Relaxed crystal structures

Mg2HgO3 (P-3m1), relaxed in r2SCAN+rVV10:
{"group": "P-3m1", "cell": {"a": 3.046, "c": 8.828}, "sites": [["Mg", "2d", "1/3", "2/3", 0.3527], ["Hg", "1a", 0, 0, 0], ["O", "1b", 0, 0, 0.5], ["O", "2c", 0, 0, 0.2252]]}

Mg2HgO3 (R-3m), relaxed in r2SCAN+rVV10:
{"group": "R-3m", "cell": {"a": 3.094, "c": 25.314}, "sites": [["Hg", "3a", 0, 0, 0], ["O", "3b", 0, 0, 0.5], ["O", "6c", 0, 0, 0.078], ["Mg", "6c", 0, 0, 0.2143]]}

Mg2HgO3 (P-1), relaxed in r2SCAN+rVV10:
{"group": "P-1", "cell": {"a": 6.608, "b": 4.134, "c": 33.81, "alpha": 94.73, "beta": 86.29, "gamma": 108.7}, "sites": [["Mg", "2i", -0.0067, 0.2676, 0.0313], ["Mg", "2i", 0.3265, 0.9344, 0.0314], ["Mg", "2i", 0.6597, 0.6008, 0.0313], ["O", "2i", -0.0069, 0.7676, 0.0313], ["O", "2i", 0.3265, 0.4344, 0.0314], ["O", "2i", 0.6599, 0.1009, 0.0313], ["O", "2i", -0.0205, 0.3028, 0.094], ["O", "2i", 0.3127, 0.9698, 0.0941], ["O", "2i", 0.6462, 0.636, 0.094], ["Mg", "2i", -0.0205, 0.8028, 0.094], ["Mg", "2i", 0.3129, 0.4699, 0.0942], ["Mg", "2i", 0.646, 0.1359, 0.094], ["Mg", "2i", -0.0316, 0.3391, 0.1566], ["Mg", "2i", 0.2989, 1.0059, 0.1572], ["Mg", "2i", 0.6299, 0.6694, 0.1567], ["O", "2i", -0.0348, 0.8376, 0.1566], ["O", "2i", 0.2987, 0.5056, 0.1569], ["O", "2i", 0.6336, 0.1711, 0.1565], ["O", "2i", -0.0529, 0.3716, 0.2208], ["O", "2i", 0.2855, 1.0431, 0.2195], ["O", "2i", 0.6226, 0.7069, 0.2202], ["Mg", "2i", -0.0468, 0.8722, 0.2179], ["Mg", "2i", 0.2861, 0.5473, 0.2235], ["Mg", "2i", 0.6177, 0.2023, 0.2175], ["Hg", "2i", -0.0473, 0.3712, 0.3036], ["Hg", "2i", 0.4489, 0.3508, 0.3048], ["O", "2i", 0.26, 0.5968, 0.286], ["O", "2i", 0.654, 0.1436, 0.3256], ["Hg", "2i", 0.7603, 0.8181, 0.3822], ["Hg", "2i", 0.2599, 0.8125, 0.3819], ["O", "2i", 0.059, 1.0059, 0.3573], ["O", "2i", 0.4616, 0.622, 0.4069], ["Hg", "2i", 0.5874, 0.2721, 0.4607], ["Hg", "2i", 0.0873, 0.2708, 0.4606], ["O", "2i", 0.8847, 0.4529, 0.4348], ["O", "2i", 0.2902, 0.0895, 0.4865]]}

Mg2HgO3 (P3m1), relaxed in r2SCAN+rVV10:
{"group": "P3m1", "cell": {"a": 3.193, "c": 8.744}, "sites": [["Hg", "1a", 0, 0, 0], ["O", "1a", 0, 0, 0.2211], ["Mg", "1b", "1/3", "2/3", 0.3555], ["O", "1c", "2/3", "1/3", 0.4612], ["Mg", "1c", "2/3", "1/3", 0.6731], ["O", "1a", 0, 0, 0.7654]]}

Mg2HgO3 (R-3m), relaxed in r2SCAN+rVV10:
{"group": "R-3m", "cell": {"a": 3.094, "c": 50.621}, "sites": [["Mg", "3a", 0, 0, 0], ["Mg", "3b", 0, 0, 0.5], ["Mg", "6c", 0, 0, 0.2141], ["Hg", "6c", 0, 0, 0.3931], ["O", "6c", 0, 0, 0.3541], ["O", "6c", 0, 0, 0.4321], ["O", "6c", 0, 0, 0.1431]]}

Mg2HgO3 (Pmmn), relaxed in r2SCAN+rVV10:
{"group": "Pmmn", "origin": 1, "cell": {"a": 9.086, "b": 3.016, "c": 10.874}, "sites": [["O", "2a", 0, 0, 1.0025], ["Mg", "2a", 0, 0, 0.421], ["O", "2a", 0, 0, 0.6064], ["Mg", "2a", 0, 0, 0.7985], ["O", "4f", 0.3532, 0, 0.2109], ["Mg", "4f", 0.3248, 0, 0.3982], ["O", "4f", 0.3398, 0, 0.5927], ["Hg", "4f", 0.1737, 0, 0.1146]]}

Mg2HgO3 (P63/mmc), relaxed in r2SCAN+rVV10:
{"group": "P6_3/mmc", "cell": {"a": 3.094, "c": 16.876}, "sites": [["O", "2a", 0, 0, 0], ["Mg", "4f", "1/3", "2/3", 0.5715], ["O", "4f", "1/3", "2/3", 0.133], ["Hg", "2c", "1/3", "2/3", 0.25]]}

Mg2HgO3 (C2/m), relaxed in r2SCAN+rVV10:
{"group": "C2/m", "cell": {"a": 5.358, "b": 3.093, "c": 16.907, "beta": 94.86}, "sites": [["Hg", "2a", 0, 0, 0], ["Hg", "2d", 0, 0.5, 0.5], ["O", "4i", 0.0822, 0, 0.1162], ["Mg", "4i", 0.4314, 0, 0.178], ["O", "4i", 0.7826, 0, 0.2496], ["Mg", "4i", 0.1356, 0, 0.3212], ["O", "4i", 0.4858, 0, 0.3829]]}

Mg2HgO3 (C2/m), relaxed in r2SCAN+rVV10:
{"group": "C2/m", "cell": {"a": 5.359, "b": 3.092, "c": 8.925, "beta": 109.64}, "sites": [["Hg", "2a", 0, 0, 0], ["O", "2c", 0, 0, 0.5], ["O", "4i", 0.1857, 0, 0.2326], ["Mg", "4i", 0.5876, 0, 0.3566]]}

Mg2HgO3 (P-1), relaxed in r2SCAN+rVV10:
{"group": "P-1", "cell": {"a": 6.579, "b": 4.101, "c": 17.556, "alpha": 85.4, "beta": 97.31, "gamma": 108.65}, "sites": [["Mg", "2i", 0.0209, 0.7397, 0.0607], ["Mg", "2i", 0.3521, 0.4061, 0.062], ["Mg", "2i", 0.6824, 0.0697, 0.0606], ["O", "2i", 0.0177, 0.2381, 0.0608], ["O", "2i", 0.3514, 0.906, 0.0611], ["O", "2i", 0.6861, 0.5717, 0.0603], ["O", "2i", 0.0516, 0.7126, 0.1855], ["O", "2i", 0.3886, 0.3853, 0.1828], ["O", "2i", 0.7262, 0.0483, 0.1843], ["Mg", "2i", 0.0549, 0.2159, 0.1796], ["Mg", "2i", 0.3925, 0.8855, 0.1909], ["Mg", "2i", 0.7192, 0.5465, 0.1788], ["Hg", "2i", 0.125, 0.633, 0.3468], ["Hg", "2i", 0.6222, 0.6123, 0.349], ["O", "2i", 0.4176, 0.8781, 0.312], ["O", "2i", 0.8443, 0.3838, 0.3902], ["Hg", "1b", 0, 0, 0.5], ["Hg", "1f", 0.5, 0, 0.5], ["O", "2i", 0.2806, 0.2254, 0.4533]]}

Mg2HgO3 (R-3m), relaxed in r2SCAN:
{"group": "R-3m", "cell": {"a": 3.108, "c": 25.351}, "sites": [["Hg", "3a", 0, 0, 0], ["O", "3b", 0, 0, 0.5], ["O", "6c", 0, 0, 0.078], ["Mg", "6c", 0, 0, 0.2144]]}
